Relaxed structures: P63/mmc Ti(0001) on R-3m B6P(01-12)

4 cells of Ti(0001) on 1 of B6P(01-12), with [1-100] along [01-1-1]; the film is strained by +3.1% and +1.9% in the plane and −1.6% along its normal. The learned potential PET-MAD placed the film on the substrate, for up to three pairs of terminations. DFT then relaxed up to 6 Å on each side of the interface, with the rest of the substrate held and the rest of the film rigid, and the same atoms of each slab alone.

The interface (60 B, 10 P and 20 Ti atoms), relaxed in r2SCAN+rVV10:
90
Lattice="5.2341 0 0 0 5.9723 0 0 0 43.2" pbc="T T F"
B 3.919 2.99 7.232
B 0.073 2.178 7.345
B 0.073 3.8 7.349
P 2.77 0.001 7.595
B 3.846 1.516 8.104
B 3.847 4.459 8.107
B 1.209 2.989 8.433
B 2.893 2.987 8.602
B 0.225 1.544 8.919
B 0.223 4.431 8.923
P 1.273 0.001 9.243
B 3.979 2.048 9.809
B 3.976 3.923 9.812
B 0.233 2.986 9.935
B 2.067 0.001 10.968
B 3.546 0.944 11.07
B 3.545 5.028 11.071
P 1.085 2.984 11.652
B 2.08 1.395 12.004
B 2.08 4.577 12.004
B 4.621 0 12.288
B 1.106 0 12.488
B 3.647 1.395 12.772
B 3.647 4.577 12.772
P 4.639 2.986 13.125
B 2.176 0.937 13.71
B 2.176 5.035 13.71
B 3.671 0 13.821
B 0.229 2.986 14.846
B 1.724 2.049 14.958
B 1.724 3.924 14.958
P 4.496 0 15.542
B 0.253 1.591 15.895
B 0.253 4.381 15.895
B 2.794 2.986 16.18
B 4.513 2.986 16.379
B 1.82 1.591 16.664
B 1.82 4.381 16.664
P 2.812 0 17.017
B 0.349 2.049 17.601
B 0.349 3.924 17.601
B 1.845 2.986 17.713
B 3.636 0 18.737
B 5.131 0.937 18.849
B 5.131 5.035 18.849
P 2.669 2.986 19.433
B 3.66 1.395 19.786
B 3.66 4.577 19.786
B 0.967 0 20.071
B 2.686 0 20.27
B 5.227 1.395 20.555
B 5.227 4.577 20.555
P 0.986 2.986 20.905
B 3.756 0.933 21.49
B 3.757 5.038 21.49
B 0.014 0 21.608
B 1.825 2.985 22.616
B 3.311 2.037 22.741
B 3.31 3.934 22.741
P 0.828 -0.001 23.337
B 1.833 1.578 23.666
B 1.833 4.393 23.666
B 4.371 2.985 23.926
B 0.856 2.985 24.132
B 3.402 1.575 24.468
B 3.402 4.396 24.468
P 4.399 5.971 25.006
B 1.913 2.068 25.34
B 1.913 3.901 25.341
B 3.498 2.985 25.467
Ti 0.923 5.969 26.937
Ti 3.417 1.429 27.116
Ti 0.674 2.983 27.098
Ti 3.417 4.538 27.117
Ti 5.145 1.433 29.268
Ti 2.554 2.983 29.271
Ti 5.145 4.535 29.268
Ti 2.462 5.97 29.306
Ti 3.434 1.491 31.559
Ti 0.817 2.984 31.559
Ti 3.434 4.478 31.559
Ti 0.817 5.97 31.559
Ti 5.14 1.488 33.878
Ti 2.523 2.981 33.878
Ti 5.14 4.474 33.878
Ti 2.523 5.968 33.878
Ti 3.422 1.486 36.013
Ti 0.805 2.979 36.013
Ti 3.422 4.473 36.013
Ti 0.805 5.966 36.013

The slab of R-3m B6P(01-12) alone (60 B and 10 P atoms), relaxed in r2SCAN+rVV10:
70
Lattice="5.2341 0 0 0 5.9723 0 0 0 32" pbc="T T F"
B 3.919 2.99 6.954
B 0.073 2.178 7.067
B 0.073 3.8 7.071
P 2.77 0.001 7.316
B 3.846 1.516 7.825
B 3.847 4.459 7.829
B 1.209 2.989 8.155
B 2.893 2.987 8.323
B 0.225 1.544 8.641
B 0.223 4.431 8.645
P 1.273 0.001 8.964
B 3.979 2.048 9.531
B 3.976 3.923 9.534
B 0.233 2.986 9.657
B 2.067 0.001 10.69
B 3.546 0.944 10.792
B 3.545 5.028 10.793
P 1.085 2.984 11.374
B 2.08 1.395 11.726
B 2.08 4.577 11.726
B 4.621 0 12.01
B 1.106 0 12.21
B 3.647 1.395 12.494
B 3.647 4.577 12.494
P 4.639 2.986 12.847
B 2.176 0.937 13.431
B 2.176 5.035 13.431
B 3.671 0 13.543
B 0.229 2.986 14.568
B 1.724 2.049 14.679
B 1.724 3.924 14.679
P 4.496 0 15.264
B 0.253 1.591 15.617
B 0.253 4.381 15.617
B 2.794 2.986 15.901
B 4.513 2.986 16.101
B 1.82 1.591 16.385
B 1.82 4.381 16.385
P 2.812 0 16.738
B 0.349 2.049 17.323
B 0.349 3.924 17.323
B 1.845 2.986 17.434
B 3.636 0 18.459
B 5.131 0.937 18.571
B 5.131 5.035 18.571
P 2.669 2.986 19.155
B 3.66 1.395 19.508
B 3.66 4.577 19.508
B 0.967 0 19.792
B 2.686 0 19.992
B 5.227 1.395 20.276
B 5.227 4.577 20.276
P 0.99 2.986 20.631
B 3.759 0.937 21.215
B 3.759 5.035 21.215
B 0.015 0 21.321
B 1.834 2.986 22.341
B 3.314 2.048 22.481
B 3.314 3.924 22.481
P 0.786 0 23.057
B 1.836 1.546 23.369
B 1.836 4.426 23.369
B 4.392 2.986 23.696
B 0.852 2.986 23.833
B 3.442 1.52 24.205
B 3.442 4.452 24.205
P 4.541 0 24.711
B 1.985 2.19 24.945
B 1.985 3.782 24.945
B 3.353 2.986 25.087

The strained slab of P63/mmc Ti(0001) alone (20 Ti atoms), relaxed in r2SCAN+rVV10:
20
Lattice="5.2341 0 0 0 5.9723 0 0 0 22.4" pbc="T T F"
Ti 3.396 1.486 6.777
Ti 0.782 2.978 6.782
Ti 3.397 4.472 6.781
Ti 0.779 5.965 6.776
Ti 5.116 1.484 8.888
Ti 2.504 2.978 8.89
Ti 5.119 4.474 8.889
Ti 2.498 5.967 8.888
Ti 3.414 1.486 11.202
Ti 0.797 2.979 11.202
Ti 3.414 4.472 11.202
Ti 0.797 5.965 11.202
Ti 5.119 1.483 13.521
Ti 2.502 2.976 13.521
Ti 5.119 4.469 13.521
Ti 2.502 5.962 13.521
Ti 3.401 1.481 15.657
Ti 0.784 2.974 15.657
Ti 3.401 4.467 15.657
Ti 0.784 5.96 15.657
